Relaxed structures from a DFT study of these cases:
- Ga in place of one Si atom in the top plane of the Si-terminated MnP-type RhSi(011) surface; axes b < a < c
- Ga in place of one Si atom 1.4 Å below the Si-terminated MnP-type RhSi(011) surface; axes b < a < c
- Ga in place of one Si atom 2.6 Å below the Si-terminated MnP-type RhSi(011) surface; axes b < a < c
- Ga in place of one Si atom 4.2 Å below the Si-terminated MnP-type RhSi(011) surface; axes b < a < c

They can include metastable forms, forms that only their symmetry keeps from distorting, and reference structures, such as a clean host or a free molecule. Many lattices were held, and may come from another functional. Learned potentials proposed many of the starting structures, and made any amorphous part.

A slab (1 Ga, 32 Rh and 31 Si atoms), relaxed in rev-vdW-DF2 with the first 20 atoms held:
64
Lattice="9.0261 0 0 -2.1576 8.7645 0 0 0 23.6" pbc="T T F"
Si 0.008 1.305 5.5
Si 6.682 4.062 5.5
Si 3.442 5.688 5.5
Si 1.09 8.444 5.5
Rh -0.078 3.615 6.226
Rh 4.418 3.594 6.226
Rh -1.174 7.976 6.226
Rh 3.356 7.998 6.226
Rh 2.271 1.739 6.491
Rh 6.801 1.761 6.491
Rh 1.209 6.143 6.491
Rh 5.705 6.121 6.491
Si 4.537 1.292 7.217
Si 2.185 4.05 7.217
Si -1.054 5.675 7.217
Si 5.619 8.432 7.217
Si 1.077 0.468 8.293
Si 7.751 3.225 8.293
Si 4.511 4.85 8.293
Si 2.159 7.607 8.293
Rh 5.5 2.734 9.053
Rh 1.02 2.769 9.059
Rh -0.091 7.115 9.057
Rh 4.455 7.151 9.055
Rh 3.343 0.878 9.276
Rh 7.897 0.925 9.274
Rh 2.306 5.307 9.278
Rh 6.781 5.26 9.282
Si 5.634 0.449 9.986
Si 3.265 3.189 10.002
Si 0.042 4.829 9.994
Si 6.699 7.576 10.001
Si -0.21 2.388 11.105
Si 5.575 4.023 11.1
Si 3.221 6.772 11.1
Si -0.017 8.404 11.101
Rh 6.543 1.921 11.804
Rh 2.057 1.951 11.832
Rh 0.952 6.301 11.81
Rh 5.487 6.338 11.82
Rh 4.398 0.066 11.993
Rh 8.939 0.099 12.021
Rh 7.833 4.446 12.007
Rh 3.345 4.481 12.019
Si 4.316 2.375 12.779
Si 1.082 3.996 12.805
Si -1.27 6.764 12.77
Si 4.506 8.394 12.788
Si 6.763 3.148 13.937
Si 1.192 7.532 13.946
Si 0.927 1.469 13.992
Si 4.339 5.822 13.958
Rh 3.285 1.046 14.504
Rh 7.676 0.963 14.549
Rh 2.059 5.383 14.512
Rh 6.69 5.484 14.523
Rh -0.093 3.546 14.784
Rh 4.555 3.574 14.777
Rh 3.419 7.914 14.831
Rh -1.075 7.96 14.793
Si 5.474 1.474 15.34
Si -0.108 5.853 15.336
Si 5.687 7.476 15.331
Ga 2.247 3.102 15.558

A slab (1 Ga, 32 Rh and 31 Si atoms), relaxed in rev-vdW-DF2 with the first 20 atoms held:
64
Lattice="9.0261 0 0 -2.1576 8.7645 0 0 0 23.6" pbc="T T F"
Si 0.008 1.305 5.5
Si 6.682 4.062 5.5
Si 3.442 5.688 5.5
Si 1.09 8.444 5.5
Rh -0.078 3.615 6.226
Rh 4.418 3.594 6.226
Rh -1.174 7.976 6.226
Rh 3.356 7.998 6.226
Rh 2.271 1.739 6.491
Rh 6.801 1.761 6.491
Rh 1.209 6.143 6.491
Rh 5.705 6.121 6.491
Si 4.537 1.292 7.217
Si 2.185 4.05 7.217
Si -1.054 5.675 7.217
Si 5.619 8.432 7.217
Si 1.077 0.468 8.293
Si 7.751 3.225 8.293
Si 4.511 4.85 8.293
Si 2.159 7.607 8.293
Rh 1.013 2.775 9.047
Rh 5.502 2.732 9.058
Rh -0.092 7.112 9.056
Rh 4.449 7.152 9.054
Rh 3.347 0.873 9.263
Rh 7.892 0.928 9.269
Rh 2.302 5.31 9.277
Rh 6.778 5.255 9.276
Si 5.63 0.449 10.001
Si 3.273 3.193 9.989
Si 0.038 4.83 10.006
Si 6.696 7.562 9.983
Si -0.21 2.386 11.111
Si 5.586 4.012 11.114
Si 3.226 6.765 11.109
Si -0.014 8.401 11.105
Rh 2.088 1.962 11.749
Rh 6.549 1.914 11.831
Rh 0.953 6.304 11.826
Rh 5.495 6.326 11.824
Rh 4.403 0.059 12.018
Rh 8.919 0.087 11.965
Rh 7.843 4.445 12.031
Rh 3.354 4.478 12.016
Si 4.312 2.366 12.797
Si 1.091 3.994 12.794
Si -1.274 6.781 12.813
Si 4.512 8.375 12.802
Ga 0.928 1.375 13.941
Si 6.8 3.124 13.97
Si 4.377 5.798 13.963
Si 1.201 7.509 13.967
Rh 7.639 0.925 14.589
Rh 3.341 1.049 14.595
Rh 2.114 5.314 14.56
Rh 6.707 5.437 14.559
Rh -0.023 3.542 14.847
Rh 4.539 3.552 14.825
Rh 3.42 7.865 14.836
Rh -1.024 7.866 14.908
Si 2.266 3.06 15.32
Si 5.505 1.446 15.384
Si -0.068 5.809 15.371
Si 5.702 7.443 15.355

A slab (1 Ga, 32 Rh and 31 Si atoms), relaxed in rev-vdW-DF2 with the first 20 atoms held:
64
Lattice="9.0261 0 0 -2.1576 8.7645 0 0 0 23.6" pbc="T T F"
Si 0.008 1.305 5.5
Si 6.682 4.062 5.5
Si 3.442 5.688 5.5
Si 1.09 8.444 5.5
Rh -0.078 3.615 6.226
Rh 4.418 3.594 6.226
Rh -1.174 7.976 6.226
Rh 3.356 7.998 6.226
Rh 2.271 1.739 6.491
Rh 6.801 1.761 6.491
Rh 1.209 6.143 6.491
Rh 5.705 6.121 6.491
Si 4.537 1.292 7.217
Si 2.185 4.05 7.217
Si -1.054 5.675 7.217
Si 5.619 8.432 7.217
Si 1.077 0.468 8.293
Si 7.751 3.225 8.293
Si 4.511 4.85 8.293
Si 2.159 7.607 8.293
Rh 1.012 2.78 9.03
Rh 5.503 2.729 9.069
Rh -0.092 7.109 9.058
Rh 4.451 7.157 9.055
Rh 3.346 0.875 9.273
Rh 7.894 0.927 9.267
Rh 2.3 5.314 9.259
Rh 6.777 5.253 9.274
Si 5.627 0.453 10.018
Si 3.27 3.185 9.997
Si 0.039 4.832 10.003
Si 6.702 7.568 9.995
Si -0.224 2.381 11.085
Si 5.572 4.009 11.125
Si 3.214 6.774 11.099
Si 0 8.397 11.107
Rh 2.014 1.96 11.738
Rh 6.582 1.901 11.807
Rh 0.938 6.292 11.828
Rh 5.5 6.327 11.809
Rh 4.407 0.014 12.041
Rh 8.955 0.076 12.009
Rh 7.838 4.431 12.023
Rh 3.312 4.535 11.963
Si 1.098 3.981 12.77
Si -1.271 6.748 12.794
Si 4.537 8.377 12.77
Ga 4.276 2.385 12.864
Si 1.016 1.401 13.936
Si 6.791 3.115 13.974
Si 4.398 5.721 13.951
Si 1.221 7.51 13.98
Rh 7.735 0.928 14.532
Rh 2.132 5.3 14.542
Rh 6.742 5.421 14.578
Rh 3.297 1.012 14.754
Rh 0.017 3.492 14.793
Rh -1.041 7.916 14.836
Rh 3.458 7.87 14.791
Rh 4.57 3.546 15.029
Si -0.064 5.807 15.333
Si 5.711 7.427 15.305
Si 5.551 1.419 15.366
Si 2.284 3.055 15.377

A slab (1 Ga, 32 Rh and 31 Si atoms), relaxed in rev-vdW-DF2 with the first 20 atoms held:
64
Lattice="9.0261 0 0 -2.1576 8.7645 0 0 0 23.6" pbc="T T F"
Si 0.008 1.305 5.5
Si 6.682 4.062 5.5
Si 3.442 5.688 5.5
Si 1.09 8.444 5.5
Rh -0.078 3.615 6.226
Rh 4.418 3.594 6.226
Rh -1.174 7.976 6.226
Rh 3.356 7.998 6.226
Rh 2.271 1.739 6.491
Rh 6.801 1.761 6.491
Rh 1.209 6.143 6.491
Rh 5.705 6.121 6.491
Si 4.537 1.292 7.217
Si 2.185 4.05 7.217
Si -1.054 5.675 7.217
Si 5.619 8.432 7.217
Si 1.077 0.468 8.293
Si 7.751 3.225 8.293
Si 4.511 4.85 8.293
Si 2.159 7.607 8.293
Rh 5.489 2.702 8.996
Rh 1.014 2.771 9.058
Rh -0.091 7.117 9.057
Rh 4.45 7.152 9.069
Rh 6.779 5.278 9.216
Rh 3.333 0.875 9.275
Rh 7.894 0.925 9.273
Rh 2.298 5.304 9.284
Si 5.627 0.457 9.999
Si 3.267 3.188 10.006
Si 0.016 4.833 10.007
Si 6.698 7.573 10.001
Si -0.22 2.391 11.101
Ga 5.58 4.057 11.106
Si 3.204 6.768 11.106
Si -0.02 8.413 11.101
Rh 6.56 1.872 11.823
Rh 2.049 1.959 11.821
Rh 0.937 6.32 11.812
Rh 5.468 6.406 11.844
Rh 4.388 0.063 12.015
Rh 8.951 0.106 12.025
Rh 3.286 4.497 12.047
Rh 7.886 4.435 12.064
Si 4.312 2.371 12.762
Si 1.079 4.01 12.814
Si -1.277 6.762 12.78
Si 4.505 8.407 12.799
Si 6.772 3.145 13.939
Si 0.916 1.433 13.963
Si 4.334 5.819 13.954
Si 1.178 7.521 13.958
Rh 3.258 1.075 14.549
Rh 6.683 5.461 14.542
Rh 7.678 0.956 14.576
Rh 2.08 5.338 14.604
Rh -0.037 3.525 14.834
Rh 4.501 3.567 14.784
Rh -1.089 7.947 14.813
Rh 3.394 7.917 14.824
Si 5.483 1.476 15.329
Si 2.238 3.074 15.35
Si -0.122 5.848 15.34
Si 5.666 7.462 15.338
